Relaxed structures from a DFT study of Cl substituting for Co at the coincidence interface of B20 CoSi(001) with O-terminated α-quartz SiO2(0001)

They can include metastable forms and reference structures, such as a clean host or a free molecule. Learned potentials proposed many of the starting structures, and made any amorphous part.

A periodic cell (Co81O84Si116), relaxed in r2SCAN with the first 53 atoms held:
281
Lattice="8.7644 0 0 -4.3822 17.5288 0 0.4487 0.4788 22.386" pbc="T T T"
Si 4.961 2.106 0.055
Si 5.24 7.024 0.192
Co 1.742 8.999 0.379
Si 0.798 11.449 0.407
Si 0.875 2.585 0.453
Si -3.545 15.672 0.505
Si 0.904 15.664 0.513
Co 1.72 0.313 0.612
Co 6.08 4.742 0.554
Co 1.71 4.808 0.555
Si 0.775 6.864 0.585
Co 6.117 9.206 0.722
Co 1.696 13.531 0.729
Co 6.09 0.322 0.773
Co -2.66 13.545 0.801
Si -0.496 4.602 1.247
Si 8.269 0.207 1.279
Si -0.508 8.976 1.32
Si 3.877 13.313 1.329
Si 3.868 0.141 1.441
Co 3.057 2.437 1.383
Si 3.843 4.599 1.356
Co -1.408 6.84 1.446
Co 3.075 6.915 1.446
Si 3.875 9.056 1.356
Co -1.292 11.284 1.366
Si -0.504 13.457 1.439
Co 7.423 2.461 1.516
Co 2.893 11.208 1.535
Co -1.381 15.606 1.588
Co 3.031 15.618 1.562
Si 5.923 9.866 20.24
Si 1.779 1.91 20.289
Si 1.935 6.838 20.293
Si 1.665 12.05 20.29
Si -2.712 14.77 20.303
Si 1.408 17.558 20.334
Si 5.902 5.007 20.362
O 5.599 11.293 20.96
O 2.257 5.487 21.055
O 2.32 0.68 21.152
O 5.605 1.396 21.216
O 0.958 2.953 21.24
O -2.026 13.551 21.185
O 5.63 6.295 21.336
O 5.339 15.816 21.296
O 1.158 16.252 21.252
O 1.503 8 21.426
O 6.083 8.739 21.401
O 1.635 10.843 21.438
O 1.351 13.187 21.415
O 6.093 3.86 21.544
Si -2.283 12.115 22.076
Co 0.836 1.568 2.687
Co 5.19 1.59 2.737
Si 1.705 3.8 2.69
Si 6.034 3.794 2.653
Co 0.835 5.945 2.71
Co 5.18 5.954 2.686
Si 1.687 8.202 2.693
Si 6.036 8.174 2.728
Co 0.754 10.288 2.695
Co 5.192 10.341 2.79
Si -2.735 12.516 2.78
Si 1.663 12.569 2.796
Co 0.808 14.727 2.847
Co 5.153 14.712 2.786
Si -2.722 16.944 2.786
Si 1.688 16.94 2.815
Si -1.334 5.952 3.525
Si 3.061 5.979 3.542
Si -1.358 10.358 3.543
Si 3.051 1.589 3.559
Si 7.443 1.59 3.57
Co -0.409 3.729 3.594
Co 3.931 3.717 3.602
Co -0.446 8.098 3.617
Co 3.934 8.121 3.637
Si 3.039 10.361 3.589
Si 3.044 14.739 3.644
Co -0.458 12.486 3.675
Co 3.912 12.488 3.696
Si -1.346 14.737 3.651
Co -0.447 16.873 3.706
Co 3.945 16.881 3.683
Co 1.736 0.28 4.937
Co 6.142 0.262 4.947
Si 0.872 2.406 4.95
Si 5.26 2.402 4.934
Co 1.751 4.638 4.873
Co 6.124 4.629 4.856
Si 0.875 6.781 4.927
Si 5.247 6.767 4.918
Co 1.726 9.036 4.889
Co 6.093 9.023 4.894
Co -2.664 13.42 4.946
Si 0.856 11.171 4.969
Si 5.231 11.171 4.99
Co 1.737 13.41 4.979
Si -3.534 15.563 5.029
Si 0.878 15.566 5.051
Si -0.504 4.598 5.725
Si 3.884 4.584 5.734
Si -0.534 8.981 5.739
Si 3.857 0.218 5.835
Si 8.253 0.207 5.829
Co 3.016 2.437 5.832
Co 7.395 2.459 5.804
Co -1.385 6.819 5.763
Co 3.009 6.833 5.8
Si 3.856 8.979 5.772
Co -1.388 11.211 5.823
Si -0.51 13.376 5.818
Si 3.858 13.378 5.847
Co 2.968 11.231 5.861
Co -1.39 15.631 5.881
Co 3.014 15.623 5.925
Co 0.761 1.543 7.094
Co 5.215 1.52 7.055
Si 1.69 3.745 7.121
Co 0.828 5.909 7.065
Co 5.193 5.908 7.061
Si 1.691 8.136 7.141
Si 6.047 8.143 7.095
Co 0.808 10.251 7.072
Co 5.145 10.28 7.111
Si -2.73 12.531 7.149
Si 6.089 3.731 7.17
Co 0.847 14.685 7.154
Co 5.157 14.727 7.193
Si -2.711 16.949 7.217
Si 1.69 16.954 7.292
Si 1.664 12.511 7.353
Co -0.424 3.776 7.949
Co 3.943 3.751 7.918
Si 3.04 5.954 7.929
Si 7.458 5.993 7.915
Co -0.46 8.091 7.923
Si -1.336 14.689 7.919
Si 7.406 1.53 7.987
Si 2.986 10.316 7.961
Si -1.264 10.415 8.013
Co -0.525 12.542 7.983
Co 3.912 12.495 8.022
Si 3.162 1.605 8.055
Co 3.894 8.08 8.054
Si 3.019 14.716 8.127
Co -0.465 16.893 8.137
Co 3.921 16.841 8.206
Co 1.685 0.404 9.225
Co 6.159 4.726 9.199
Co 6.133 9.051 9.168
Co 1.701 4.656 9.264
Si 5.294 6.803 9.328
Co -2.687 13.287 9.273
Si 0.827 6.819 9.416
Co 1.77 8.928 9.389
Si 5.232 11.11 9.448
Co 1.579 16.025 9.396
Co 5.357 0.92 9.543
Si 0.773 2.451 9.517
Co 0.692 11.12 9.461
Co 1.892 13.402 9.607
Si -3.041 15.719 9.617
Co 7.185 2.664 9.846
Si 4.023 4.688 9.921
Si -0.502 9.124 9.969
Co 2.96 11.115 10.021
Co -0.797 14.881 10.036
Co 3.071 2.53 10.082
Si -0.508 4.74 10.148
Co -1.327 7.003 10.108
Co 2.975 6.689 10.224
Si 4.011 9.05 10.167
Si 3.017 17.611 10.167
Si -0.812 12.593 10.36
Si 4.016 13.084 10.375
Si -0.892 17.65 10.459
Si 1.575 14.86 11.229
Si 5.585 2.193 11.321
Co -2.867 14.343 11.305
Si 1.863 5.128 11.418
Si 1.529 10.04 11.389
O 4.032 8.101 11.603
O 3.692 17.701 11.684
O 0.163 4.977 11.881
O -1.215 12.194 11.946
O 4.171 2.797 11.97
O 7.096 6.838 11.959
O 0.082 14.969 11.999
O 4.423 13.276 12.061
O -1.076 17.273 12.087
O 0.056 9.925 12.187
O 2.494 14.955 12.594
O 6.375 1.895 12.739
O 2.439 4.509 12.808
O 2.41 9.74 12.757
Si -0.826 5.923 12.918
Si 7.685 0.978 13.043
Si -0.746 11.071 13.02
Si -0.669 16.014 13.007
Si 3.451 8.552 13.075
Si 3.512 3.421 13.328
Si 3.454 13.857 13.261
O -1.951 15.131 13.549
O 0.148 1.868 13.613
O -1.957 10.297 13.714
O 7.1 4.847 13.778
O 2.732 7.289 13.771
O 0.183 6.705 13.896
O 2.633 12.662 13.941
O 2.742 2.235 14.086
O 4.555 9.104 14.082
O 0.165 11.778 14.143
O 4.589 4.151 14.249
O 0.261 16.511 14.216
O 2.835 17.446 14.161
O 4.409 14.555 14.328
Si 1.285 2.02 14.763
Si 1.483 7.04 14.774
Si 5.898 9.573 14.817
Si -2.835 14.596 14.837
Si 6.024 4.485 14.917
Si 1.487 12.173 14.972
Si 1.563 17.025 15.052
O -2.412 13.128 15.382
O 6.572 8.274 15.511
O 1.322 0.649 15.588
O 1.201 8.374 15.633
O 6.524 3.181 15.719
O 1.032 3.281 15.734
O 1.829 5.81 15.742
O 2.042 10.886 15.761
O 5.834 5.744 15.908
O 2.094 15.786 15.927
O 5.484 0.746 15.965
O 5.565 10.655 15.967
O 1.107 13.345 16.018
O -2.767 15.605 16.062
Si 6.145 7.16 16.615
Si 1.527 9.611 16.609
Si 5.915 12.102 16.581
Si 1.453 4.536 16.662
Si -2.957 17.058 16.731
Si 6.019 2.053 16.767
Si 1.495 14.651 16.899
O 4.568 12.611 17.312
O 4.798 7.646 17.366
O 0.162 10.01 17.375
O 4.815 2.65 17.642
O 2.765 4.276 17.559
O 0.159 4.857 17.569
O 2.689 9.23 17.648
O -1.627 11.957 17.637
O 0.17 15.243 17.592
O 4.471 17.057 17.638
O -1.614 17.28 17.584
O 7.286 1.667 17.678
O 7.355 6.987 17.671
O 2.628 14.281 17.984
Si 3.852 8.427 18.413
Si -0.615 10.96 18.419
Si 3.82 3.546 18.539
Si -0.506 5.959 18.543
Si 3.802 13.327 18.545
Si -0.644 16.34 18.468
Si 8.218 0.699 18.578
O 0.709 1.535 19.12
O 0.374 17.412 19.111
O 4.733 9.508 19.232
O 0.458 11.856 19.238
O 4.732 4.645 19.334
O 0.653 6.786 19.285
O 4.908 14.162 19.347
O 3.2 7.389 19.444
O -1.446 10.015 19.436
O 3.06 12.234 19.502
O -1.53 15.461 19.48
O 3.047 2.634 19.587
O 7.295 5.19 19.591
O 2.918 17.578 19.736

A periodic cell (ClCo80O84Si116), relaxed in r2SCAN with the first 53 atoms held:
281
Lattice="8.7644 0 0 -4.3822 17.5288 0 0.4487 0.4788 22.386" pbc="T T T"
Si 4.961 2.106 0.055
Si 5.24 7.024 0.192
Co 1.742 8.999 0.379
Si 0.798 11.449 0.407
Si 0.875 2.585 0.453
Si -3.545 15.672 0.505
Si 0.904 15.664 0.513
Co 1.72 0.313 0.612
Co 6.08 4.742 0.554
Co 1.71 4.808 0.555
Si 0.775 6.864 0.585
Co 6.117 9.206 0.722
Co 1.696 13.531 0.729
Co 6.09 0.322 0.773
Co -2.66 13.545 0.801
Si -0.496 4.602 1.247
Si 8.269 0.207 1.279
Si -0.508 8.976 1.32
Si 3.877 13.313 1.329
Si 3.868 0.141 1.441
Co 3.057 2.437 1.383
Si 3.843 4.599 1.356
Co -1.408 6.84 1.446
Co 3.075 6.915 1.446
Si 3.875 9.056 1.356
Co -1.292 11.284 1.366
Si -0.504 13.457 1.439
Co 7.423 2.461 1.516
Co 2.893 11.208 1.535
Co -1.381 15.606 1.588
Co 3.031 15.618 1.562
Si 5.923 9.866 20.24
Si 1.779 1.91 20.289
Si 1.935 6.838 20.293
Si 1.665 12.05 20.29
Si -2.712 14.77 20.303
Si 1.408 17.558 20.334
Si 5.902 5.007 20.362
O 5.599 11.293 20.96
O 2.257 5.487 21.055
O 2.32 0.68 21.152
O 5.605 1.396 21.216
O 0.958 2.953 21.24
O -2.026 13.551 21.185
O 5.63 6.295 21.336
O 5.339 15.816 21.296
O 1.158 16.252 21.252
O 1.503 8 21.426
O 6.083 8.739 21.401
O 1.635 10.843 21.438
O 1.351 13.187 21.415
O 6.093 3.86 21.544
Si -2.283 12.115 22.076
Si 6.037 3.795 2.649
Co 0.836 1.568 2.683
Co 5.194 1.592 2.731
Si 1.707 3.8 2.684
Co 0.838 5.946 2.705
Co 5.185 5.957 2.679
Si 1.689 8.205 2.687
Si 6.04 8.179 2.726
Co 0.754 10.291 2.695
Co 5.198 10.346 2.79
Si -2.73 12.521 2.785
Si 1.662 12.57 2.798
Co 0.805 14.724 2.848
Co 5.155 14.713 2.79
Si -2.723 16.943 2.783
Si 1.688 16.939 2.815
Si -1.33 5.954 3.52
Si 3.067 5.98 3.534
Si -1.355 10.364 3.545
Si 3.057 1.591 3.553
Si 7.445 1.589 3.567
Co -0.406 3.73 3.588
Co 3.937 3.717 3.596
Co -0.444 8.102 3.612
Co 3.94 8.123 3.631
Si 3.046 10.362 3.585
Si 3.042 14.736 3.644
Co -0.461 12.491 3.683
Co 3.916 12.489 3.694
Si -1.347 14.74 3.658
Co -0.447 16.871 3.704
Co 3.946 16.88 3.689
Co 6.132 4.631 4.848
Co 1.743 0.286 4.927
Co 6.138 0.266 4.943
Si 0.877 2.412 4.937
Si 5.266 2.404 4.932
Co 1.76 4.639 4.862
Si 0.882 6.782 4.914
Si 5.257 6.769 4.908
Co 1.733 9.034 4.878
Co 6.101 9.03 4.895
Si 0.855 11.17 4.964
Si 5.246 11.184 4.994
Co -2.657 13.423 4.966
Co 1.732 13.403 4.981
Si -3.524 15.565 5.033
Si 0.865 15.562 5.048
Si -0.496 4.599 5.713
Si 3.895 4.588 5.722
Si -0.529 8.982 5.728
Si 3.881 0.217 5.829
Si 8.238 0.217 5.833
Co 3.028 2.442 5.818
Co 7.4 2.459 5.799
Co -1.375 6.824 5.754
Co 3.019 6.83 5.785
Si 3.872 8.978 5.761
Co -1.382 11.234 5.848
Co 2.971 11.224 5.85
Si -0.519 13.377 5.842
Si 3.866 13.366 5.842
Co -1.375 15.623 5.918
Co 2.989 15.626 5.902
Co 0.839 5.906 7.046
Co 5.212 5.911 7.045
Co 5.232 1.524 7.059
Co 0.763 1.573 7.075
Si 1.706 3.752 7.105
Si 1.693 8.115 7.124
Si 6.057 8.142 7.088
Co 0.815 10.229 7.056
Co 5.178 10.294 7.111
Si -2.687 17.024 7.136
Si 6.106 3.734 7.157
Si -2.711 12.568 7.226
Co 0.82 14.673 7.164
Co 5.195 14.723 7.175
Si 1.668 16.943 7.329
Si 1.643 12.464 7.367
Co -0.408 3.788 7.93
Co 3.966 3.764 7.905
Si 3.058 5.946 7.914
Si -1.29 5.99 7.9
Co -0.453 8.087 7.925
Si 2.998 10.252 7.899
Si 7.42 1.532 8.015
Si 3.213 1.643 8.042
Co 3.902 8.06 8.023
Si -1.256 10.382 7.983
Co 3.9 12.453 8.011
Si 2.965 14.653 7.957
Co -0.531 12.575 8.068
Si -1.255 14.694 8.071
Co 3.936 16.89 8.148
Co -0.474 16.857 8.183
Co 1.748 0.486 9.178
Co 1.721 4.66 9.243
Co 6.186 4.73 9.181
Co 6.128 9.039 9.171
Si 5.314 6.798 9.314
Si -2.984 15.879 9.294
Si 0.833 6.786 9.406
Co 1.752 8.877 9.376
Si 5.188 11.091 9.439
Co -2.759 13.373 9.413
Co 1.658 15.923 9.432
Si 0.794 2.493 9.501
Co 0.626 11.035 9.46
Co 1.902 13.317 9.548
Co 5.544 0.792 9.575
Co 7.195 2.713 9.846
Si 4.062 4.686 9.914
Co 2.869 11.005 9.941
Co 3.857 14.925 9.915
Si -0.511 9.085 9.985
Co 3.12 2.546 10.102
Co -1.314 6.977 10.124
Si 4 8.996 10.136
Si -0.483 4.733 10.164
Co 2.997 6.673 10.212
Si -1.061 12.192 10.305
Si 3.129 17.348 10.272
Si -0.833 17.738 10.454
Si 3.88 12.802 10.608
Si 1.6 14.655 11.298
Cl -2.911 14.884 11.271
Si 5.717 2.098 11.37
Si 1.928 5.087 11.399
Si 1.584 9.975 11.423
O 4.036 8.044 11.573
O 3.834 17.655 11.736
O 0.237 4.944 11.88
O -1.282 12.081 11.939
O 4.275 2.699 11.982
O 7.137 6.773 11.983
O 0.149 14.911 12.028
O -1.069 17.174 11.998
O 0.139 9.931 12.249
O 4.205 12.677 12.223
O 2.526 14.652 12.668
O 6.534 1.843 12.782
O 2.554 4.485 12.772
O 2.491 9.692 12.775
Si -0.672 5.957 12.929
Si -0.47 16.042 13.01
Si 7.878 0.97 13.091
Si 3.615 8.579 13.075
Si -0.577 11.142 13.067
Si 3.662 3.439 13.312
Si 3.613 13.676 13.354
O 0.355 1.903 13.564
O 0.465 6.824 13.677
O 4.857 9.261 13.807
O 0.48 12.047 13.879
O 0.611 16.81 13.923
O 7.367 4.967 13.976
O 3.015 7.387 13.983
O 4.762 14.583 13.992
O -1.505 15.289 14.003
O 4.803 4.245 14.08
O -1.581 10.413 14.066
O 2.916 2.335 14.206
O 3.135 17.498 14.304
O 2.956 12.773 14.506
Si 1.434 2.007 14.783
Si 1.635 7.029 14.766
Si 6.022 9.635 14.847
Si 6.144 4.538 14.936
Si -2.68 14.629 14.896
Si 1.756 17.059 15.029
Si 1.563 12.216 15.073
O 1.485 0.576 15.499
O 6.556 8.274 15.541
O -2.364 13.134 15.458
O 1.851 5.678 15.605
O 6.545 3.191 15.718
O 1.885 10.785 15.724
O 1.066 3.17 15.843
O 1.214 8.232 15.753
O 2.062 15.683 15.809
O 5.651 0.707 16.034
O 5.83 5.745 15.96
O 5.499 10.66 15.979
O 1.006 13.268 16.172
O -2.987 15.543 16.178
Si 6.109 7.176 16.649
Si 5.892 12.1 16.61
Si 1.436 4.521 16.655
Si 1.466 9.543 16.65
Si -3.016 17.057 16.715
Si 6.013 2.096 16.789
Si 1.467 14.649 16.896
O 4.734 7.665 17.342
O 4.545 12.615 17.331
O 0.099 9.935 17.409
O 4.709 2.683 17.528
O 0.112 4.938 17.481
O 4.355 17.238 17.513
O 2.703 4.359 17.637
O 0.171 15.318 17.569
O -1.706 17.254 17.632
O 7.287 7.032 17.746
O 2.654 9.277 17.701
O -1.668 11.909 17.684
O 7.201 1.853 17.847
O 2.623 14.331 17.981
Si 3.829 8.45 18.421
Si -0.626 10.933 18.443
Si 3.791 3.563 18.527
Si -0.527 5.981 18.54
Si 3.787 13.362 18.543
Si -0.668 16.36 18.483
Si 8.17 0.789 18.585
O 0.703 1.546 19.132
O 0.343 17.439 19.13
O 4.744 9.515 19.221
O 0.468 11.834 19.23
O 4.748 4.624 19.323
O 0.657 6.778 19.279
O 4.903 14.192 19.341
O 3.202 7.402 19.458
O -1.424 9.998 19.49
O 3.054 12.269 19.508
O -1.501 15.44 19.504
O 3.051 2.627 19.58
O 7.304 5.182 19.597
O 2.913 17.574 19.725

A periodic cell (Co81O84Si116), relaxed in r2SCAN with the first 53 atoms held:
281
Lattice="8.7644 0 0 -4.3822 17.5288 0 0.4487 0.4788 22.386" pbc="T T T"
Si 4.961 2.106 0.055
Si 5.24 7.024 0.192
Co 1.742 8.999 0.379
Si 0.798 11.449 0.407
Si 0.875 2.585 0.453
Si -3.545 15.672 0.505
Si 0.904 15.664 0.513
Co 1.72 0.313 0.612
Co 6.08 4.742 0.554
Co 1.71 4.808 0.555
Si 0.775 6.864 0.585
Co 6.117 9.206 0.722
Co 1.696 13.531 0.729
Co 6.09 0.322 0.773
Co -2.66 13.545 0.801
Si -0.496 4.602 1.247
Si 8.269 0.207 1.279
Si -0.508 8.976 1.32
Si 3.877 13.313 1.329
Si 3.868 0.141 1.441
Co 3.057 2.437 1.383
Si 3.843 4.599 1.356
Co -1.408 6.84 1.446
Co 3.075 6.915 1.446
Si 3.875 9.056 1.356
Co -1.292 11.284 1.366
Si -0.504 13.457 1.439
Co 7.423 2.461 1.516
Co 2.893 11.208 1.535
Co -1.381 15.606 1.588
Co 3.031 15.618 1.562
Si 5.923 9.866 20.24
Si 1.779 1.91 20.289
Si 1.935 6.838 20.293
Si 1.665 12.05 20.29
Si -2.712 14.77 20.303
Si 1.408 17.558 20.334
Si 5.902 5.007 20.362
O 5.599 11.293 20.96
O 2.257 5.487 21.055
O 2.32 0.68 21.152
O 5.605 1.396 21.216
O 0.958 2.953 21.24
O -2.026 13.551 21.185
O 5.63 6.295 21.336
O 5.339 15.816 21.296
O 1.158 16.252 21.252
O 1.503 8 21.426
O 6.083 8.739 21.401
O 1.635 10.843 21.438
O 1.351 13.187 21.415
O 6.093 3.86 21.544
Si -2.283 12.115 22.076
Co 0.838 1.563 2.686
Co 5.191 1.587 2.738
Si 1.708 3.795 2.689
Si 6.035 3.79 2.653
Co 0.839 5.94 2.708
Co 5.184 5.951 2.683
Si 1.688 8.199 2.69
Si 6.039 8.171 2.726
Co 0.756 10.286 2.692
Co 5.198 10.339 2.787
Si -2.73 12.515 2.778
Si 1.662 12.568 2.796
Co 0.805 14.724 2.847
Co 5.155 14.71 2.787
Si -2.72 16.942 2.789
Si 1.688 16.939 2.819
Si -1.33 5.945 3.522
Si 3.065 5.972 3.538
Si -1.353 10.355 3.541
Si 3.053 1.583 3.562
Si 7.444 1.584 3.569
Co -0.403 3.72 3.596
Co 3.936 3.709 3.603
Co -0.442 8.092 3.614
Co 3.939 8.113 3.631
Si 3.044 10.353 3.583
Si 3.042 14.734 3.64
Co -0.455 12.485 3.679
Co 3.916 12.482 3.685
Si -1.344 14.738 3.657
Co -0.448 16.866 3.713
Co 3.949 16.878 3.686
Co 1.75 0.267 4.945
Si 5.261 2.393 4.942
Co 1.759 4.629 4.871
Co 6.132 4.621 4.856
Si 0.882 6.772 4.922
Si 5.256 6.758 4.913
Co 1.731 9.026 4.882
Co 6.104 9.015 4.891
Co -2.647 13.411 4.943
Co 6.141 0.261 4.951
Si 0.88 2.391 4.952
Si 0.856 11.163 4.965
Si 5.245 11.171 4.982
Co 1.73 13.402 4.977
Si -3.518 15.559 5.03
Si 0.863 15.559 5.056
Si -0.495 4.587 5.724
Si 3.892 4.572 5.733
Si -0.525 8.972 5.734
Si 8.257 0.204 5.834
Co 3.02 2.423 5.835
Co 7.405 2.448 5.802
Co -1.373 6.808 5.762
Co 3.018 6.82 5.793
Si 3.868 8.966 5.758
Co -1.376 11.211 5.827
Co 2.97 11.216 5.841
Si -0.515 13.374 5.838
Si 3.865 13.357 5.819
Si 3.865 0.202 5.857
Co -1.38 15.619 5.928
Co 2.991 15.62 5.892
Co 0.794 1.532 7.106
Co 5.216 1.516 7.07
Si 1.704 3.735 7.117
Co 0.84 5.894 7.059
Co 5.212 5.894 7.056
Si 1.696 8.116 7.131
Si 6.059 8.127 7.086
Co 0.818 10.235 7.067
Co 5.173 10.272 7.092
Co 5.158 14.68 7.138
Si 6.103 3.72 7.167
Si -2.701 12.545 7.171
Co 0.817 14.679 7.175
Si -2.705 16.911 7.248
Si 1.669 16.937 7.321
Si 1.658 12.479 7.36
Co 3.959 3.738 7.915
Si 3.058 5.937 7.92
Si -1.288 5.976 7.915
Co -0.449 8.077 7.926
Si 3.001 10.264 7.906
Si 7.409 1.529 7.975
Co -0.405 3.761 7.951
Co 3.905 8.058 8.03
Si -1.253 10.387 7.986
Co 3.917 12.446 7.98
Co -0.518 12.553 8.029
Si 2.993 14.676 7.964
Si 3.171 1.596 8.072
Si -1.287 14.7 8.077
Co 3.933 16.901 8.107
Co -0.456 16.849 8.209
Co 6.192 4.706 9.199
Co 6.136 9.034 9.158
Co 1.711 0.376 9.252
Co 1.726 4.646 9.252
Si 5.321 6.787 9.32
Co -2.711 13.355 9.329
Si 0.842 6.793 9.411
Co 1.762 8.909 9.384
Si 5.212 11.088 9.391
Si 0.81 2.437 9.511
Co 0.628 11.085 9.489
Co 1.938 13.371 9.535
Co 1.815 16.05 9.464
Co 5.513 0.823 9.591
Co 7.249 2.635 9.861
Si 4.058 4.68 9.912
Co 2.908 11.068 9.936
Co 3.957 15.055 9.898
Si -2.689 15.75 9.898
Si -0.504 9.1 9.97
Co 3.098 2.536 10.105
Co -1.304 6.98 10.129
Si 4.006 9.02 10.127
Si -0.478 4.717 10.164
Co 3 6.681 10.204
Si 3.293 17.622 10.218
Si -1.009 12.367 10.34
Si 3.555 0.23 10.498
Si 3.998 12.923 10.49
Si 1.622 14.712 11.264
Si 5.731 2.131 11.386
Si 1.932 5.105 11.4
Si 1.589 10.023 11.414
Co -3.068 14.288 11.463
O 4.057 8.082 11.569
O 3.879 17.712 11.775
O 0.248 4.947 11.888
O 4.299 2.75 11.996
O 7.166 6.797 11.993
O -1.232 12.206 11.993
O 0.174 14.98 12.009
O -1.04 17.249 12.074
O 4.295 12.682 12.152
O 0.164 10.003 12.275
O 2.531 14.637 12.655
O 6.548 1.886 12.804
O 2.58 4.542 12.782
O 2.534 9.766 12.753
Si -0.638 5.983 12.932
Si -0.396 16.102 13.026
Si 7.913 1.039 13.11
Si 3.656 8.649 13.061
Si -0.517 11.225 13.091
Si 3.693 3.501 13.321
Si 3.663 13.687 13.271
O 0.378 1.993 13.573
O 4.968 14.595 13.643
O 0.519 6.848 13.659
O 4.92 9.331 13.764
O 0.591 12.103 13.877
O 0.706 16.838 13.93
O 7.408 5.013 14.002
O 3.055 7.475 13.994
O -1.401 15.324 14.036
O 4.837 4.309 14.082
O -1.529 10.521 14.107
O 2.948 2.404 14.224
O 3.201 17.568 14.34
O 3.089 12.846 14.508
Si 1.458 2.097 14.788
Si 1.669 7.102 14.759
Si 6.057 9.707 14.837
Si -2.656 14.688 14.815
Si 6.172 4.597 14.949
Si 1.677 12.272 15.067
Si 1.821 17.118 15.055
O -2.416 13.211 15.443
O 1.509 0.677 15.522
O 1.897 5.778 15.638
O 6.573 8.348 15.55
O 6.557 3.254 15.746
O 1.215 8.324 15.709
O 1.992 10.849 15.736
O 1.082 3.27 15.829
O 2.128 15.75 15.85
O 5.678 0.761 16.041
O 5.852 5.814 15.958
O 5.491 10.723 15.959
O -3.159 15.629 16.004
O 1.101 13.322 16.15
Si 1.484 9.612 16.635
Si 5.873 12.158 16.6
Si 1.443 4.608 16.659
Si 6.112 7.246 16.651
Si -3.061 17.098 16.668
Si 6.013 2.154 16.803
Si 1.506 14.701 16.907
O 4.719 7.725 17.317
O 0.099 10.033 17.348
O 4.519 12.657 17.317
O 0.096 5.019 17.449
O 4.683 2.725 17.509
O 0.175 15.328 17.547
O 4.319 17.291 17.476
O -1.744 17.174 17.591
O 2.681 4.412 17.672
O 2.62 9.297 17.728
O -1.679 11.976 17.668
O 7.267 7.098 17.775
O 7.181 1.909 17.886
O 2.624 14.379 18.028
Si 3.811 8.468 18.424
Si -0.642 10.98 18.42
Si 3.773 3.589 18.531
Si -0.545 6.026 18.54
Si -0.676 16.351 18.475
Si 8.155 0.82 18.582
Si 3.777 13.38 18.554
O 0.704 1.542 19.132
O 0.326 17.436 19.131
O 4.723 9.521 19.241
O 0.456 11.851 19.236
O 4.74 4.631 19.332
O 0.645 6.796 19.293
O 4.908 14.192 19.34
O 3.197 7.394 19.442
O -1.448 10.018 19.442
O 3.049 12.27 19.499
O -1.493 15.425 19.503
O 3.044 2.626 19.568
O 7.293 5.193 19.579
O 2.904 17.576 19.708
